Relaxed crystal structures

SnSO4 (P-1), relaxed in r2SCAN+rVV10:
{"group": "P-1", "cell": {"a": 4.791, "b": 4.967, "c": 7.246, "alpha": 96.72, "beta": 100.67, "gamma": 88.02}, "sites": [["Sn", "2i", 0.2298, 0.695, 0.6991], ["S", "2i", 0.257, 0.8123, 0.191], ["O", "2i", 0.0346, 0.1765, 0.7708], ["O", "2i", 0.2641, 0.6764, 0.9999], ["O", "2i", 0.3591, 0.0962, 0.2096], ["O", "2i", 0.4431, 0.6576, 0.3305]]}

VSbO4 (P21/m), relaxed in r2SCAN+rVV10:
{"group": "P2_1/m", "cell": {"a": 5.017, "b": 6.976, "c": 5.26, "beta": 96.93}, "sites": [["Sb", "2e", 0.1805, 0.25, 0.1612], ["V", "2e", 0.7177, 0.25, 0.594], ["O", "2e", 0.3717, 0.25, 0.5259], ["O", "2e", 0.8283, 0.25, 0.2937], ["O", "4f", 0.1696, 0.5583, 0.229]]}

SnSO4 (P21/m), relaxed in r2SCAN+rVV10:
{"group": "P2_1/m", "cell": {"a": 4.799, "b": 7.049, "c": 5.164, "beta": 94.18}, "sites": [["Sn", "2e", 0.2319, 0.25, 0.1598], ["S", "2e", 0.7343, 0.25, 0.6096], ["O", "2e", 0.4235, 0.25, 0.5706], ["O", "2e", 0.8352, 0.25, 0.3421], ["O", "4f", 0.1666, 0.5814, 0.2433]]}

SbAsO4 (C2/c), relaxed in r2SCAN+rVV10:
{"group": "I2/a", "cell": {"a": 4.746, "b": 11.72, "c": 5.305, "beta": 93.3}, "sites": [["Sb", "4e", 0.25, 0.6406, 0], ["As", "4e", 0.25, 0.1257, 0], ["O", "8f", 0.5113, 0.2116, 0.1457], ["O", "8f", 0.3957, 0.4418, 0.2637]]}

GeTeO4 (P21/m), relaxed in r2SCAN+rVV10:
{"group": "P2_1/m", "cell": {"a": 4.696, "b": 6.745, "c": 5.4, "beta": 95.43}, "sites": [["Te", "2e", 0.1774, 0.25, 0.1796], ["Ge", "2e", 0.713, 0.25, 0.6018], ["O", "2e", 0.337, 0.25, 0.5241], ["O", "2e", 0.8035, 0.25, 0.2894], ["O", "4f", 0.1803, 0.5524, 0.2092]]}

SbPO4 (I41/amd), relaxed in r2SCAN:
{"group": "I4_1/amd", "origin": 2, "cell": {"a": 7.025, "c": 6.095}, "sites": [["Sb", "4a", 0, 0.75, 0.125], ["P", "4b", 0, 0.25, 0.375], ["O", "16h", 0, 0.0782, 0.2164]]}

SnWO4 (P21/m), relaxed in r2SCAN+rVV10:
{"group": "P2_1/m", "cell": {"a": 5.308, "b": 7.334, "c": 5.465, "beta": 94.45}, "sites": [["Sn", "2e", 0.2081, 0.25, 0.1336], ["W", "2e", 0.7249, 0.25, 0.5864], ["O", "2e", 0.3905, 0.25, 0.5104], ["O", "2e", 0.8609, 0.25, 0.2974], ["O", "4f", 0.1801, 0.5568, 0.2365]]}

SbAsO4 (P-1), relaxed in r2SCAN+rVV10:
{"group": "P-1", "cell": {"a": 4.784, "b": 5.265, "c": 7.21, "alpha": 103.33, "beta": 101.21, "gamma": 83.67}, "sites": [["Sb", "2i", 0.2498, 0.7084, 0.6931], ["As", "2i", 0.2565, 0.8244, 0.188], ["O", "2i", 0.0786, 0.1068, 0.7644], ["O", "2i", 0.2409, 0.6549, 0.9576], ["O", "2i", 0.3764, 0.1277, 0.2175], ["O", "2i", 0.4475, 0.652, 0.3434]]}

ScVO4 (I41/amd), relaxed in r2SCAN+rVV10:
{"group": "I4_1/amd", "origin": 2, "cell": {"a": 6.76, "c": 6.106}, "sites": [["Sc", "4a", 0, 0.75, 0.125], ["V", "4b", 0, 0.25, 0.375], ["O", "16h", 0, 0.0568, 0.1967]]}

SnWO4 (C2/c), relaxed in r2SCAN+rVV10:
{"group": "I2/a", "cell": {"a": 5.263, "b": 11.804, "c": 5.521, "beta": 90.91}, "sites": [["Sn", "4e", 0.25, 0.6336, 0], ["W", "4e", 0.25, 0.1316, 0], ["O", "8f", 0.4963, 0.2146, 0.1519], ["O", "8f", 0.3946, 0.4529, 0.2776]]}

NbSbO4 (C2/c), relaxed in r2SCAN:
{"group": "I2/a", "cell": {"a": 4.974, "b": 11.234, "c": 5.738, "beta": 98.56}, "sites": [["Sb", "4e", 0.25, 0.6659, 0], ["Nb", "4e", 0.25, 0.0814, 0], ["O", "8f", 0.508, 0.2111, 0.1416], ["O", "8f", 0.0007, 0.0309, 0.2078]]}

SnWO4 (P-1), relaxed in r2SCAN+rVV10:
{"group": "P-1", "cell": {"a": 5.246, "b": 7.339, "c": 5.516, "alpha": 68.28, "beta": 91.92, "gamma": 65.92}, "sites": [["Sn", "2i", 0.6565, 0.2364, 0.3192], ["W", "2i", 0.1332, 0.2939, 0.8071], ["O", "2i", 0.3572, 0.3889, 0.9388], ["O", "2i", 0.7876, 0.5055, 0.5931], ["O", "2i", 0.9815, 0.8307, 0.909], ["O", "2i", 0.6777, 0.9241, 0.2883]]}
